Relaxed structures: Pnma IrGe(001) on Fm-3m Cu(111)

3 cells of IrGe(001) on 11 of Cu(111), with [1-10] along [2-31]; the film is strained by +3.5% and −1.0% in the plane and −1.3% along its normal. The learned potential PET-MAD placed the film on the substrate, for up to three pairs of terminations. DFT then relaxed up to 6 Å on each side of the interface, with the rest of the substrate held and the rest of the film rigid, and the same atoms of each slab alone.

The interface (66 Cu, 24 Ge and 24 Ir atoms), relaxed in r2SCAN+rVV10:
114
Lattice="-1.262 6.5574 0 -8.8338 -2.1858 0 0 0 35.84" pbc="T T F"
Cu -7.571 -1.462 6.506
Cu -8.833 0.724 6.506
Cu -6.309 0.724 6.506
Cu -3.785 0.724 6.506
Cu -1.261 0.724 6.506
Cu -7.571 2.909 6.506
Cu -5.047 2.909 6.506
Cu -2.523 2.909 6.506
Cu -6.309 5.095 6.506
Cu -3.785 5.095 6.506
Cu -1.261 5.095 6.506
Cu -8.834 -0.734 8.533
Cu -6.31 -0.734 8.533
Cu -3.786 -0.734 8.533
Cu -7.572 1.452 8.533
Cu -5.048 1.452 8.533
Cu -2.524 1.452 8.533
Cu -8.834 3.638 8.533
Cu -6.31 3.638 8.533
Cu -3.786 3.638 8.533
Cu -1.262 3.638 8.533
Cu -2.524 5.824 8.533
Cu -8.829 -2.184 10.566
Cu -7.567 0.002 10.566
Cu -5.043 0.002 10.566
Cu -2.519 0.002 10.566
Cu -8.829 2.188 10.566
Cu -6.305 2.188 10.566
Cu -3.781 2.188 10.566
Cu -1.257 2.188 10.566
Cu -7.567 4.374 10.566
Cu -5.043 4.374 10.566
Cu -2.519 4.374 10.566
Cu -7.582 -1.46 12.631
Cu -8.838 0.714 12.639
Cu -6.314 0.734 12.611
Cu -3.786 0.723 12.615
Cu -1.252 0.721 12.612
Cu -7.574 2.905 12.619
Cu -5.044 2.914 12.602
Cu -2.528 2.918 12.621
Cu -6.318 5.097 12.612
Cu -3.79 5.104 12.624
Cu -1.255 5.09 12.62
Cu -6.33 -0.706 14.644
Cu -2.503 1.44 14.623
Cu -5.044 1.455 14.642
Cu -6.292 3.63 14.639
Cu -3.831 -0.76 14.679
Cu -8.846 -0.749 14.742
Cu -7.588 1.424 14.682
Cu -8.826 3.622 14.665
Cu -1.277 3.611 14.688
Cu -3.814 3.665 14.677
Cu -2.501 5.802 14.658
Cu -2.559 -0.071 16.58
Cu -3.714 2.199 16.603
Cu -7.501 4.445 16.587
Cu -5.078 0.047 16.735
Cu -8.847 2.112 16.709
Cu -6.352 2.205 16.655
Cu -2.56 4.329 16.728
Cu -7.6 -0.068 16.85
Cu -1.274 2.207 16.841
Cu -10.044 4.319 16.771
Cu -5.077 4.379 17.021
Ge -1.482 0.502 18.582
Ge -4.895 1.929 18.575
Ge -8.181 3.459 18.574
Ir -3.76 -0.296 19.015
Ir -7.181 1.21 19.042
Ir -1.627 4.842 19.038
Ir -2.709 2.382 19.437
Ir -8.161 -1.255 19.504
Ir -6.039 3.829 19.55
Ge -5.846 -0.441 20.34
Ge -3.709 4.634 20.346
Ge -9.232 1.002 20.368
Ge -3.342 0.81 21.324
Ge -6.717 2.253 21.375
Ge -1.234 5.911 21.361
Ir -1.03 1.631 22.108
Ir -4.385 3.09 22.102
Ir -7.757 4.554 22.099
Ir -5.427 0.545 22.627
Ir -8.808 2.003 22.646
Ir -3.34 5.654 22.623
Ge -7.768 -0.31 23.399
Ge -2.3 3.333 23.399
Ge -5.665 4.79 23.399
Ge -1.431 0.67 24.431
Ge -4.797 2.127 24.431
Ge -8.162 3.584 24.431
Ir -3.754 -0.188 25.208
Ir -7.119 1.269 25.208
Ir -1.65 4.912 25.208
Ir -8.175 -1.279 25.735
Ir -2.707 2.364 25.735
Ir -6.072 3.821 25.735
Ge -5.855 -0.46 26.476
Ge -9.22 0.997 26.476
Ge -3.752 4.64 26.476
Ge -3.344 0.791 27.53
Ge -6.709 2.248 27.53
Ge -1.241 5.891 27.53
Ir -1.037 1.584 28.287
Ir -4.402 3.041 28.287
Ir -7.767 4.498 28.287
Ir -5.454 0.508 28.714
Ir -8.819 1.965 28.714
Ir -3.35 5.608 28.714
Ge -7.754 -0.283 29.371
Ge -2.285 3.36 29.371
Ge -5.651 4.817 29.371

The strained slab of Pnma IrGe(001) alone (24 Ge and 24 Ir atoms), relaxed in r2SCAN+rVV10:
48
Lattice="-1.262 6.5574 0 -8.8338 -2.1858 0 0 0 25.6" pbc="T T F"
Ge -4.887 1.889 7.353
Ge -1.434 0.7 7.502
Ge -8.152 3.496 7.505
Ir -3.679 -0.191 8.074
Ir -7.148 1.283 8.079
Ir -1.636 4.982 8.097
Ir -8.111 -1.222 8.497
Ir -2.815 2.479 8.455
Ir -5.943 3.822 8.464
Ge -5.811 -0.484 9.235
Ge -9.291 0.973 9.238
Ge -3.734 4.646 9.312
Ge -3.336 0.828 10.302
Ge -6.699 2.256 10.3
Ge -1.223 5.917 10.339
Ir -1.03 1.62 11.058
Ir -4.399 3.072 11.089
Ir -7.752 4.534 11.054
Ir -5.439 0.509 11.55
Ir -8.799 1.967 11.565
Ir -3.348 5.625 11.579
Ge -7.77 -0.334 12.354
Ge -2.302 3.309 12.354
Ge -5.667 4.766 12.354
Ge -1.433 0.645 13.387
Ge -4.799 2.103 13.387
Ge -8.164 3.56 13.387
Ir -3.756 -0.213 14.163
Ir -7.121 1.245 14.163
Ir -1.652 4.888 14.163
Ir -8.178 -1.303 14.691
Ir -2.709 2.34 14.691
Ir -6.074 3.797 14.691
Ge -5.857 -0.484 15.432
Ge -9.222 0.973 15.432
Ge -3.754 4.616 15.432
Ge -3.346 0.767 16.486
Ge -6.711 2.224 16.486
Ge -1.243 5.867 16.486
Ir -1.039 1.56 17.243
Ir -4.404 3.017 17.243
Ir -7.769 4.474 17.243
Ir -5.456 0.484 17.669
Ir -8.821 1.941 17.669
Ir -3.352 5.584 17.669
Ge -7.756 -0.307 18.326
Ge -2.287 3.336 18.326
Ge -5.653 4.793 18.326
